Relaxed structures from a DFT study of these cases:
- a 2-atom Ni cluster on α-cristobalite SiO2(101) with 4.9 F per nm²
- a single Ni adatom on α-cristobalite SiO2(101) with 4.9 F per nm²
- a 3-atom Ni cluster on α-cristobalite SiO2(101) with 4.9 F per nm²
- a 4-atom Ni cluster on α-cristobalite SiO2(101) with 4.9 F per nm²
- a 5-atom Ni cluster on α-cristobalite SiO2(101) with 4.9 F per nm²
- a 6-atom Ni cluster on α-cristobalite SiO2(101) with 4.9 F per nm²

They can include metastable forms and reference structures, such as a clean host or a free molecule. Learned potentials proposed many of the starting structures, and made any amorphous part.

A slab (F8H8Ni3O56Si32, net moment 2 μB), relaxed in rev-vdW-DF2 with the first 40 atoms held:
107
Lattice="12.8567 0 0 -2.0524 12.6918 0 0 0 26.7" pbc="T T F"
H 7.08 2.814 2
H 3.353 5.987 2
H -0.375 9.16 2
H 8.755 12.333 2
H 1.73 0.184 2.474
H 10.859 3.357 2.474
H 7.132 6.53 2.474
H 3.405 9.703 2.474
O 5.86 1.102 3.332
O 2.133 4.275 3.332
O 11.262 7.448 3.332
O 7.535 10.621 3.332
Si 6.589 2.542 3.355
Si 2.862 5.715 3.355
Si -0.866 8.888 3.355
Si 8.264 12.061 3.355
Si 2.254 0.294 3.843
O 9.267 0.518 3.774
Si 11.383 3.467 3.843
O 5.539 3.691 3.774
Si 7.656 6.64 3.843
O 1.812 6.864 3.774
Si 3.929 9.813 3.843
O 10.941 10.037 3.774
O 0 2.816 3.898
O 9.129 5.989 3.898
O 5.402 9.162 3.898
O 1.675 12.335 3.898
Si 5.232 0.017 4.345
O 2.383 1.84 4.29
Si 1.505 3.19 4.345
O 11.512 5.013 4.29
Si 10.634 6.363 4.345
O 7.785 8.186 4.29
Si 6.907 9.536 4.345
O 4.058 11.359 4.29
O 7.806 2.578 4.414
O 4.078 5.75 4.414
O 0.351 8.923 4.414
O 9.48 12.096 4.414
Si 9.104 1.718 4.864
O 10.41 2.682 4.892
Si 5.38 4.889 4.857
O 6.688 5.849 4.896
Si 1.65 8.064 4.859
O 2.963 9.019 4.893
Si 10.78 11.235 4.872
O -0.759 12.184 4.883
O 5.292 0.651 5.844
O 10.643 6.985 5.849
O 6.938 10.169 5.846
O 1.543 3.789 5.873
O 5.183 4.272 6.349
O 8.836 1.174 6.37
O 1.446 7.454 6.35
O 10.58 10.611 6.352
O 0.16 1.968 7.229
Si 4.749 0.331 7.335
Si 0.873 3.398 7.313
Si 10.099 6.709 7.349
O 1.999 11.562 7.327
O 9.368 5.245 7.369
O 5.694 8.431 7.371
Si 6.417 9.89 7.356
O 11.005 0.496 7.732
O 3.659 1.472 7.741
O -0.125 4.632 7.748
Si 9.572 1.195 7.823
Si 5.789 4.412 7.848
Si 2.091 7.579 7.837
O 9.035 7.845 7.79
Si -1.629 10.816 7.841
O 5.342 11.033 7.779
O 3.571 6.907 7.878
O -0.157 10.096 7.87
O 7.256 3.704 7.953
O -1.432 12.364 8.225
O 9.734 2.796 8.34
O 5.981 5.962 8.288
Si 5.071 7.305 8.347
O 2.241 9.124 8.31
Si 1.339 10.472 8.333
O 5.947 0.428 8.427
Si 8.763 4.128 8.364
O 11.342 6.759 8.395
O 7.64 9.965 8.416
O 2.058 3.419 8.506
Si 12.431 0.942 8.558
Si 3.48 2.664 8.806
O 4.741 3.671 8.848
Si -0.223 5.873 8.797
O 1.126 6.756 8.85
Si 8.939 9.092 8.842
Si 5.199 12.249 8.849
O 8.562 0.5 8.889
O 10.283 9.973 8.863
Ni 11.428 2.771 9.519
F 5.064 7.848 9.837
F 1.366 11.069 9.804
F 8.803 4.676 9.854
Ni 0.762 2.393 9.983
F 9.738 12.584 10.053
F 3.28 2.093 10.286
F -0.46 5.338 10.277
F 8.704 8.512 10.297
F 4.972 11.671 10.303
Ni 12.04 1.395 11.205

A slab (F8H8Ni4O56Si32, net moment 2 μB), relaxed in r2SCAN+rVV10 with the first 40 atoms held:
108
Lattice="12.8567 0 0 -2.0524 12.6918 0 0 0 26.7" pbc="T T F"
H 7.08 2.814 2
H 3.353 5.987 2
H -0.375 9.16 2
H 8.755 12.333 2
H 1.73 0.184 2.474
H 10.859 3.357 2.474
H 7.132 6.53 2.474
H 3.405 9.703 2.474
O 5.86 1.102 3.332
O 2.133 4.275 3.332
O 11.262 7.448 3.332
O 7.535 10.621 3.332
Si 6.589 2.542 3.355
Si 2.862 5.715 3.355
Si -0.866 8.888 3.355
Si 8.264 12.061 3.355
Si 2.254 0.294 3.843
O 9.267 0.518 3.774
Si 11.383 3.467 3.843
O 5.539 3.691 3.774
Si 7.656 6.64 3.843
O 1.812 6.864 3.774
Si 3.929 9.813 3.843
O 10.941 10.037 3.774
O 0 2.816 3.898
O 9.129 5.989 3.898
O 5.402 9.162 3.898
O 1.675 12.335 3.898
Si 5.232 0.017 4.345
O 2.383 1.84 4.29
Si 1.505 3.19 4.345
O 11.512 5.013 4.29
Si 10.634 6.363 4.345
O 7.785 8.186 4.29
Si 6.907 9.536 4.345
O 4.058 11.359 4.29
O 7.806 2.578 4.414
O 4.078 5.75 4.414
O 0.351 8.923 4.414
O 9.48 12.096 4.414
Si 9.107 1.72 4.845
Si 5.376 4.892 4.848
Si 1.648 8.066 4.841
Si 10.776 11.235 4.836
O 10.409 2.679 4.865
O 6.682 5.846 4.866
O 2.958 9.008 4.858
O -0.785 12.199 4.859
O 5.261 0.628 5.839
O 1.532 3.817 5.839
O 10.69 7.017 5.823
O 6.92 10.176 5.832
O 8.956 1.14 6.343
O 5.188 4.325 6.348
O 1.477 7.424 6.317
O 10.554 10.6 6.3
Si 10.126 6.835 7.315
Si 4.716 0.472 7.36
Si 1.041 3.72 7.367
O 9.353 5.425 7.372
Si 6.416 10.023 7.357
O 0.171 2.37 7.545
O 5.654 8.606 7.484
O 1.807 11.839 7.524
O -0.043 10.213 7.623
O 3.765 1.753 7.668
O 0.126 5.007 7.719
Si 2.14 7.803 7.74
O 9.116 8.037 7.681
Si -1.492 10.857 7.681
Si 9.553 1.381 7.827
Si 5.823 4.544 7.822
O 5.424 11.22 7.76
O 7.288 3.869 7.893
O 3.543 7.016 7.929
O 2.391 9.357 7.925
O -1.447 12.469 7.901
O 11.019 0.715 7.976
O 9.725 2.955 8.155
O 5.984 6.112 8.171
Si 12.557 1.032 8.281
Si 8.79 4.252 8.314
O 7.703 10.114 8.347
O 5.978 0.582 8.377
O 2.27 3.752 8.404
O 11.328 6.901 8.394
Si 5.05 7.409 8.366
Si 1.399 10.567 8.52
Si 8.993 9.246 8.736
Si 3.572 2.879 8.789
Si -0.162 6.165 8.791
O 10.359 10.14 8.803
Si 5.208 12.418 8.827
O 8.557 0.69 8.873
O 4.856 3.843 8.902
O 1.048 7.271 8.884
F 2.644 11.076 9.73
F 8.839 4.744 9.807
F -0.105 1.264 9.867
F 5.064 7.833 9.88
Ni 0.583 8.932 10.105
F 3.326 2.23 10.201
F -0.297 5.563 10.234
F 8.832 8.678 10.193
F 5.089 11.857 10.284
Ni -1.23 10.263 10.446
Ni 0.898 11.159 10.634
Ni -1.023 12.412 10.915

A slab (F8H8Ni4O56Si32, net moment 4 μB), relaxed in r2SCAN+rVV10 with the first 40 atoms held:
108
Lattice="12.8567 0 0 -2.0524 12.6918 0 0 0 26.7" pbc="T T F"
H 7.08 2.814 2
H 3.353 5.987 2
H -0.375 9.16 2
H 8.755 12.333 2
H 1.73 0.184 2.474
H 10.859 3.357 2.474
H 7.132 6.53 2.474
H 3.405 9.703 2.474
O 5.86 1.102 3.332
O 2.133 4.275 3.332
O 11.262 7.448 3.332
O 7.535 10.621 3.332
Si 6.589 2.542 3.355
Si 2.862 5.715 3.355
Si -0.866 8.888 3.355
Si 8.264 12.061 3.355
Si 2.254 0.294 3.843
O 9.267 0.518 3.774
Si 11.383 3.467 3.843
O 5.539 3.691 3.774
Si 7.656 6.64 3.843
O 1.812 6.864 3.774
Si 3.929 9.813 3.843
O 10.941 10.037 3.774
O 0 2.816 3.898
O 9.129 5.989 3.898
O 5.402 9.162 3.898
O 1.675 12.335 3.898
Si 5.232 0.017 4.345
O 2.383 1.84 4.29
Si 1.505 3.19 4.345
O 11.512 5.013 4.29
Si 10.634 6.363 4.345
O 7.785 8.186 4.29
Si 6.907 9.536 4.345
O 4.058 11.359 4.29
O 7.806 2.578 4.414
O 4.078 5.75 4.414
O 0.351 8.923 4.414
O 9.48 12.096 4.414
Si 9.103 1.718 4.846
Si 5.377 4.892 4.848
Si 1.649 8.063 4.849
Si 10.777 11.237 4.848
O 10.407 2.674 4.867
O 6.682 5.846 4.867
O 2.953 9.019 4.867
O -0.775 12.192 4.867
O 5.261 0.652 5.832
O 1.527 3.822 5.832
O 10.658 6.997 5.831
O 6.952 10.188 5.823
O 8.898 1.121 6.329
O 5.173 4.309 6.338
O 1.46 7.462 6.339
O 10.574 10.641 6.333
Si 4.696 0.375 7.319
O 0.228 2.099 7.31
Si 0.977 3.529 7.318
O 9.386 5.276 7.329
Si 10.106 6.72 7.32
O 5.69 8.435 7.26
Si 6.394 9.891 7.306
O 1.885 11.64 7.296
O 3.659 1.536 7.736
O -0.08 4.683 7.733
O 9.06 7.87 7.742
O 5.328 11.024 7.727
Si 9.505 1.264 7.821
Si 5.792 4.445 7.828
Si 2.094 7.648 7.819
Si -1.675 10.793 7.826
O 10.975 0.601 7.888
O 7.265 3.787 7.879
O 3.571 7.012 7.88
O -0.208 10.129 7.899
O 9.658 2.818 8.24
O 2.204 9.204 8.2
O -1.528 12.347 8.24
Si 12.482 0.985 8.307
Si 8.77 4.156 8.311
O 5.952 5.999 8.251
Si 5.087 7.347 8.284
Si 1.299 10.527 8.303
O 5.909 0.387 8.384
O 2.19 3.578 8.374
O 11.338 6.773 8.367
O 7.598 9.935 8.38
O 8.517 0.488 8.826
Si 3.496 2.741 8.805
O 4.819 3.655 8.834
Si -0.236 5.9 8.769
O 1.101 6.824 8.819
Si 8.896 9.081 8.802
O 10.199 10.02 8.84
Si 5.164 12.232 8.791
F 5.257 8.031 9.718
F 12.515 1.561 9.769
F 8.806 4.721 9.777
F 1.347 11.115 9.761
F 3.287 2.138 10.237
F -0.408 5.374 10.24
F 8.675 8.492 10.236
F 4.965 11.639 10.227
Ni 1.92 6.743 10.79
Ni 3.872 7.474 11.334
Ni 3.539 5.229 11.385
Ni 2.08 8.797 11.787

A slab (F8H8Ni4O56Si32, net moment 2 μB), relaxed in r2SCAN+rVV10 with the first 40 atoms held:
108
Lattice="12.8567 0 0 -2.0524 12.6918 0 0 0 26.7" pbc="T T F"
H 7.08 2.814 2
H 3.353 5.987 2
H -0.375 9.16 2
H 8.755 12.333 2
H 1.73 0.184 2.474
H 10.859 3.357 2.474
H 7.132 6.53 2.474
H 3.405 9.703 2.474
O 5.86 1.102 3.332
O 2.133 4.275 3.332
O 11.262 7.448 3.332
O 7.535 10.621 3.332
Si 6.589 2.542 3.355
Si 2.862 5.715 3.355
Si -0.866 8.888 3.355
Si 8.264 12.061 3.355
Si 2.254 0.294 3.843
O 9.267 0.518 3.774
Si 11.383 3.467 3.843
O 5.539 3.691 3.774
Si 7.656 6.64 3.843
O 1.812 6.864 3.774
Si 3.929 9.813 3.843
O 10.941 10.037 3.774
O 0 2.816 3.898
O 9.129 5.989 3.898
O 5.402 9.162 3.898
O 1.675 12.335 3.898
Si 5.232 0.017 4.345
O 2.383 1.84 4.29
Si 1.505 3.19 4.345
O 11.512 5.013 4.29
Si 10.634 6.363 4.345
O 7.785 8.186 4.29
Si 6.907 9.536 4.345
O 4.058 11.359 4.29
O 7.806 2.578 4.414
O 4.078 5.75 4.414
O 0.351 8.923 4.414
O 9.48 12.096 4.414
Si 9.102 1.722 4.838
Si 5.375 4.893 4.844
Si 1.648 8.066 4.843
O 10.409 2.672 4.868
O 6.68 5.848 4.867
O 2.958 9.012 4.864
Si 10.782 11.23 4.851
O -0.78 12.199 4.864
O 5.262 0.617 5.847
O 1.553 3.849 5.821
O 10.671 7.006 5.827
O 6.923 10.172 5.837
O 8.876 1.15 6.331
O 5.179 4.298 6.33
O 1.434 7.449 6.317
O 10.628 10.58 6.32
O 0.226 2.173 7.284
Si 0.991 3.591 7.309
O 9.326 5.362 7.328
Si 10.113 6.773 7.319
Si 6.39 9.931 7.339
Si 4.731 0.381 7.357
O 5.617 8.517 7.372
O 2.044 11.613 7.49
O 3.705 1.578 7.717
O -0.054 4.75 7.716
O 9.09 7.953 7.717
O 10.984 0.677 7.835
Si 9.537 1.358 7.79
Si 5.785 4.478 7.817
Si 2.055 7.64 7.795
Si -1.617 10.809 7.808
O 5.376 11.118 7.774
O 7.255 3.813 7.904
O 3.525 6.953 7.861
O -0.148 10.194 7.985
O -1.556 12.392 8.086
Si 12.498 1.028 8.245
O 9.687 2.913 8.186
O 5.944 6.04 8.203
O 2.209 9.191 8.193
Si 8.759 4.221 8.303
Si 5.018 7.351 8.305
O 5.983 0.531 8.398
O 2.195 3.605 8.383
O 11.323 6.792 8.385
O 7.609 9.982 8.393
Si 1.283 10.699 8.644
Si 3.509 2.765 8.788
O 4.796 3.733 8.845
Si -0.225 5.943 8.788
O 1.084 6.874 8.839
Si 8.929 9.146 8.791
O 10.219 10.095 8.844
Si 5.232 12.374 8.76
O 8.584 0.606 8.852
F 0.621 12.155 9.446
F 12.55 1.543 9.732
F 8.805 4.749 9.784
F 5.041 7.862 9.798
Ni 2.319 9.401 10.117
F 3.313 2.188 10.235
F -0.441 5.345 10.223
F 8.713 8.544 10.225
F 5.103 11.835 10.277
Ni 1.388 11.306 11.03
Ni 3.606 10.879 11.267
Ni 2.147 9.68 12.375

A slab (F8H8Ni4O56Si32, net moment 2 μB), relaxed in r2SCAN+rVV10 with the first 40 atoms held:
108
Lattice="12.8567 0 0 -2.0524 12.6918 0 0 0 26.7" pbc="T T F"
H 7.08 2.814 2
H 3.353 5.987 2
H -0.375 9.16 2
H 8.755 12.333 2
H 1.73 0.184 2.474
H 10.859 3.357 2.474
H 7.132 6.53 2.474
H 3.405 9.703 2.474
O 5.86 1.102 3.332
O 2.133 4.275 3.332
O 11.262 7.448 3.332
O 7.535 10.621 3.332
Si 6.589 2.542 3.355
Si 2.862 5.715 3.355
Si -0.866 8.888 3.355
Si 8.264 12.061 3.355
Si 2.254 0.294 3.843
O 9.267 0.518 3.774
Si 11.383 3.467 3.843
O 5.539 3.691 3.774
Si 7.656 6.64 3.843
O 1.812 6.864 3.774
Si 3.929 9.813 3.843
O 10.941 10.037 3.774
O 0 2.816 3.898
O 9.129 5.989 3.898
O 5.402 9.162 3.898
O 1.675 12.335 3.898
Si 5.232 0.017 4.345
O 2.383 1.84 4.29
Si 1.505 3.19 4.345
O 11.512 5.013 4.29
Si 10.634 6.363 4.345
O 7.785 8.186 4.29
Si 6.907 9.536 4.345
O 4.058 11.359 4.29
O 7.806 2.578 4.414
O 4.078 5.75 4.414
O 0.351 8.923 4.414
O 9.48 12.096 4.414
Si 9.105 1.718 4.847
Si 5.377 4.893 4.842
Si 1.647 8.068 4.838
O 10.407 2.675 4.864
O 6.677 5.851 4.869
O 2.954 9.018 4.867
Si 10.777 11.232 4.854
O -0.776 12.192 4.862
O 5.278 0.664 5.824
O 1.558 3.83 5.828
O 10.612 7.031 5.812
O 6.93 10.143 5.836
O 8.925 1.134 6.343
O 5.192 4.297 6.333
O 1.444 7.472 6.323
O 10.587 10.636 6.338
Si 4.8 0.349 7.328
O 0.361 2.066 7.315
Si 1.062 3.517 7.329
Si 10.175 6.767 7.345
O 2.088 11.572 7.336
O 9.489 5.299 7.387
Si 6.571 9.917 7.389
O 5.857 8.466 7.548
O 3.636 6.993 7.706
O -0.095 10.146 7.75
O 11.063 0.628 7.833
Si 9.593 1.284 7.811
O 3.716 1.447 7.793
O 7.346 3.792 7.81
Si 5.856 4.403 7.801
O -0.001 4.625 7.799
Si 2.132 7.594 7.775
Si -1.596 10.758 7.806
O 5.467 11.03 7.811
O 9.131 7.872 7.867
O 9.733 2.833 8.241
O 11.525 6.813 8.228
O -1.449 12.318 8.222
O 6.055 0.445 8.336
Si 12.573 0.957 8.285
Si 8.835 4.164 8.307
O 5.974 5.948 8.276
Si 5.099 7.284 8.288
O 2.263 9.127 8.26
O 7.906 10.077 8.279
Si 1.381 10.475 8.276
O 2.313 3.572 8.35
Si 3.581 2.695 8.804
O 4.917 3.592 8.825
Si -0.131 5.907 8.77
O 1.249 6.744 8.816
Si 5.278 12.278 8.809
O 8.646 0.509 8.864
O 10.409 9.977 8.9
Si 9.145 8.96 9.118
F 1.349 11.03 9.748
F 12.58 1.518 9.755
F 8.776 4.679 9.795
F 4.86 7.675 9.842
F -0.43 5.42 10.229
F 10.06 7.876 10.21
Ni 7.541 10.128 10.172
F 3.347 2.172 10.262
F 4.994 11.765 10.27
Ni 6.188 8.55 11.116
Ni 8.416 8.18 11.151
Ni 7.472 9.799 12.391

A slab (F8H8Ni4O56Si32, net moment 2 μB), relaxed in r2SCAN+rVV10 with the first 40 atoms held:
108
Lattice="12.8567 0 0 -2.0524 12.6918 0 0 0 26.7" pbc="T T F"
H 7.08 2.814 2
H 3.353 5.987 2
H -0.375 9.16 2
H 8.755 12.333 2
H 1.73 0.184 2.474
H 10.859 3.357 2.474
H 7.132 6.53 2.474
H 3.405 9.703 2.474
O 5.86 1.102 3.332
O 2.133 4.275 3.332
O 11.262 7.448 3.332
O 7.535 10.621 3.332
Si 6.589 2.542 3.355
Si 2.862 5.715 3.355
Si -0.866 8.888 3.355
Si 8.264 12.061 3.355
Si 2.254 0.294 3.843
O 9.267 0.518 3.774
Si 11.383 3.467 3.843
O 5.539 3.691 3.774
Si 7.656 6.64 3.843
O 1.812 6.864 3.774
Si 3.929 9.813 3.843
O 10.941 10.037 3.774
O 0 2.816 3.898
O 9.129 5.989 3.898
O 5.402 9.162 3.898
O 1.675 12.335 3.898
Si 5.232 0.017 4.345
O 2.383 1.84 4.29
Si 1.505 3.19 4.345
O 11.512 5.013 4.29
Si 10.634 6.363 4.345
O 7.785 8.186 4.29
Si 6.907 9.536 4.345
O 4.058 11.359 4.29
O 7.806 2.578 4.414
O 4.078 5.75 4.414
O 0.351 8.923 4.414
O 9.48 12.096 4.414
Si 9.107 1.721 4.844
Si 5.377 4.893 4.847
Si 1.648 8.066 4.84
Si 10.776 11.234 4.835
O 10.408 2.68 4.863
O 6.682 5.847 4.864
O 2.958 9.008 4.857
O -0.786 12.199 4.857
O 5.26 0.628 5.839
O 1.534 3.817 5.838
O 10.691 7.016 5.822
O 6.918 10.175 5.832
O 8.958 1.141 6.341
O 5.189 4.327 6.348
O 1.476 7.422 6.314
O 10.555 10.598 6.298
Si 10.125 6.831 7.313
Si 4.718 0.468 7.36
Si 1.041 3.717 7.365
O 9.351 5.423 7.366
Si 6.414 10.019 7.357
O 0.169 2.368 7.537
O 5.653 8.602 7.481
O 1.81 11.835 7.523
O -0.044 10.211 7.624
O 3.763 1.746 7.67
O 0.127 5.003 7.718
Si 2.137 7.799 7.739
O 9.118 8.034 7.68
Si -1.493 10.855 7.68
Si 9.551 1.381 7.827
Si 5.821 4.544 7.823
O 5.422 11.213 7.766
O 7.286 3.871 7.897
O 3.539 7.012 7.927
O 2.389 9.352 7.925
O -1.45 12.468 7.892
O 11.018 0.717 7.978
O 9.721 2.955 8.157
O 5.979 6.111 8.178
Si 12.557 1.031 8.275
Si 8.789 4.253 8.313
O 7.702 10.108 8.345
O 5.979 0.579 8.376
O 2.268 3.744 8.404
O 11.325 6.893 8.394
Si 5.045 7.408 8.366
Si 1.4 10.564 8.518
Si 8.991 9.241 8.736
Si 3.571 2.874 8.789
Si -0.163 6.16 8.791
O 10.356 10.139 8.802
Si 5.208 12.415 8.828
O 8.557 0.687 8.869
O 4.852 3.838 8.899
O 1.045 7.267 8.882
F 2.662 11.068 9.727
F 8.843 4.75 9.804
F -0.093 1.262 9.86
F 5.055 7.838 9.877
Ni 0.585 8.929 10.105
F 3.326 2.229 10.202
F -0.296 5.557 10.232
F 8.83 8.673 10.191
F 5.094 11.863 10.288
Ni -1.216 10.284 10.427
Ni 0.925 11.153 10.626
Ni -0.99 12.421 10.87

A slab (F8H8Ni4O56Si32, net moment 2 μB), relaxed in r2SCAN+rVV10 with the first 40 atoms held:
108
Lattice="12.8567 0 0 -2.0524 12.6918 0 0 0 26.7" pbc="T T F"
H 7.08 2.814 2
H 3.353 5.987 2
H -0.375 9.16 2
H 8.755 12.333 2
H 1.73 0.184 2.474
H 10.859 3.357 2.474
H 7.132 6.53 2.474
H 3.405 9.703 2.474
O 5.86 1.102 3.332
O 2.133 4.275 3.332
O 11.262 7.448 3.332
O 7.535 10.621 3.332
Si 6.589 2.542 3.355
Si 2.862 5.715 3.355
Si -0.866 8.888 3.355
Si 8.264 12.061 3.355
Si 2.254 0.294 3.843
O 9.267 0.518 3.774
Si 11.383 3.467 3.843
O 5.539 3.691 3.774
Si 7.656 6.64 3.843
O 1.812 6.864 3.774
Si 3.929 9.813 3.843
O 10.941 10.037 3.774
O 0 2.816 3.898
O 9.129 5.989 3.898
O 5.402 9.162 3.898
O 1.675 12.335 3.898
Si 5.232 0.017 4.345
O 2.383 1.84 4.29
Si 1.505 3.19 4.345
O 11.512 5.013 4.29
Si 10.634 6.363 4.345
O 7.785 8.186 4.29
Si 6.907 9.536 4.345
O 4.058 11.359 4.29
O 7.806 2.578 4.414
O 4.078 5.75 4.414
O 0.351 8.923 4.414
O 9.48 12.096 4.414
Si 9.102 1.722 4.84
Si 5.375 4.892 4.846
Si 1.65 8.065 4.843
Si 10.777 11.237 4.846
O 10.408 2.671 4.867
O 6.679 5.847 4.861
O 2.952 9.022 4.864
O -0.773 12.189 4.865
O 1.526 3.808 5.835
O 10.649 6.982 5.839
O 6.961 10.181 5.825
O 5.308 0.6 5.857
O 8.862 1.142 6.325
O 5.169 4.303 6.326
O 1.452 7.481 6.33
O 10.572 10.634 6.327
Si 4.679 0.472 7.335
Si 0.991 3.612 7.35
O 9.289 5.313 7.332
Si 10.065 6.731 7.32
O 5.563 8.511 7.258
Si 6.363 9.905 7.289
O 0.196 2.201 7.408
O 1.795 11.78 7.405
O 3.833 1.774 7.661
O -0.048 4.813 7.679
O 9.026 7.909 7.699
O 5.325 11.088 7.669
O 10.964 0.666 7.83
Si 9.501 1.319 7.798
Si 5.728 4.514 7.824
Si 2.031 7.697 7.824
Si -1.721 10.825 7.831
O 7.183 3.808 7.952
O 3.492 7.025 7.955
O -0.246 10.178 7.951
O 5.947 6.089 8.148
O 9.603 2.867 8.233
O 2.187 9.273 8.163
O -1.605 12.375 8.227
Si 12.455 1.041 8.341
Si 8.699 4.194 8.328
Si 5.021 7.39 8.281
Si 1.262 10.579 8.334
O 2.189 3.704 8.409
O 11.259 6.776 8.404
O 7.531 9.927 8.4
O 5.881 0.381 8.481
O 8.524 0.529 8.821
Si -0.247 5.975 8.775
O 1.005 6.988 8.841
Si 8.857 9.088 8.785
O 10.14 10.05 8.834
Si 5.207 12.249 8.758
O 4.664 3.912 8.862
Si 3.339 2.667 8.976
F 2.082 1.421 9.391
F 5.137 7.966 9.743
F 12.316 1.518 9.834
F 8.768 4.75 9.798
F 1.35 11.047 9.838
F -0.417 5.351 10.205
F 8.658 8.479 10.215
F 4.995 11.661 10.21
Ni 5.344 0.943 10.454
Ni 4.837 3.142 10.604
Ni 3.206 1.519 10.993
Ni 4.884 1.835 12.439

A slab (F8H8Ni4O56Si32, net moment 2 μB), relaxed in r2SCAN+rVV10 with the first 40 atoms held:
108
Lattice="12.8567 0 0 -2.0524 12.6918 0 0 0 26.7" pbc="T T F"
H 7.08 2.814 2
H 3.353 5.987 2
H -0.375 9.16 2
H 8.755 12.333 2
H 1.73 0.184 2.474
H 10.859 3.357 2.474
H 7.132 6.53 2.474
H 3.405 9.703 2.474
O 5.86 1.102 3.332
O 2.133 4.275 3.332
O 11.262 7.448 3.332
O 7.535 10.621 3.332
Si 6.589 2.542 3.355
Si 2.862 5.715 3.355
Si -0.866 8.888 3.355
Si 8.264 12.061 3.355
Si 2.254 0.294 3.843
O 9.267 0.518 3.774
Si 11.383 3.467 3.843
O 5.539 3.691 3.774
Si 7.656 6.64 3.843
O 1.812 6.864 3.774
Si 3.929 9.813 3.843
O 10.941 10.037 3.774
O 0 2.816 3.898
O 9.129 5.989 3.898
O 5.402 9.162 3.898
O 1.675 12.335 3.898
Si 5.232 0.017 4.345
O 2.383 1.84 4.29
Si 1.505 3.19 4.345
O 11.512 5.013 4.29
Si 10.634 6.363 4.345
O 7.785 8.186 4.29
Si 6.907 9.536 4.345
O 4.058 11.359 4.29
O 7.806 2.578 4.414
O 4.078 5.75 4.414
O 0.351 8.923 4.414
O 9.48 12.096 4.414
Si 9.105 1.719 4.843
Si 5.376 4.891 4.848
Si 1.648 8.066 4.845
Si 10.775 11.237 4.842
O 10.407 2.678 4.864
O 6.68 5.848 4.865
O 2.958 9.01 4.863
O -0.783 12.196 4.863
O 5.27 0.644 5.83
O 1.555 3.824 5.832
O 10.684 7.012 5.823
O 6.931 10.17 5.833
O 8.931 1.129 6.333
O 5.191 4.315 6.344
O 1.467 7.442 6.329
O 10.538 10.648 6.327
Si 4.73 0.439 7.344
Si 1.043 3.626 7.344
O 9.356 5.368 7.342
Si 10.13 6.777 7.312
O 0.247 2.228 7.424
Si 6.437 9.985 7.355
O 1.845 11.774 7.432
O 5.696 8.557 7.47
O -0.064 10.163 7.604
O 3.751 1.681 7.697
O 0.064 4.86 7.717
O 9.124 7.973 7.712
Si -1.504 10.832 7.718
Si 9.565 1.332 7.807
Si 5.822 4.506 7.822
Si 2.125 7.749 7.772
O 5.424 11.157 7.774
O 11.032 0.661 7.884
O 7.286 3.829 7.894
O 3.557 7.007 7.901
O 2.327 9.292 8.082
O -1.446 12.397 8.123
O 9.726 2.903 8.163
O 5.983 6.07 8.195
Si 12.544 1.009 8.312
Si 8.795 4.204 8.302
O 7.728 10.078 8.341
O 5.991 0.534 8.36
O 2.256 3.689 8.402
O 11.342 6.818 8.377
Si 5.062 7.379 8.357
Si 1.358 10.582 8.47
Si 8.996 9.191 8.749
Si 3.563 2.829 8.8
Si -0.177 6.033 8.78
O 10.38 10.067 8.84
Si 5.219 12.374 8.82
O 8.583 0.624 8.859
O 4.848 3.794 8.887
O 1.081 7.083 8.884
F 12.588 1.438 9.826
F 8.853 4.723 9.786
F 2.469 11.206 9.769
F 5.06 7.824 9.865
F 3.335 2.202 10.22
F -0.33 5.455 10.231
F 8.819 8.647 10.214
F 5.067 11.82 10.276
Ni 0.539 8.389 10.435
Ni -1.295 9.741 10.488
Ni 0.786 10.636 10.57
Ni -0.092 9.391 12.307
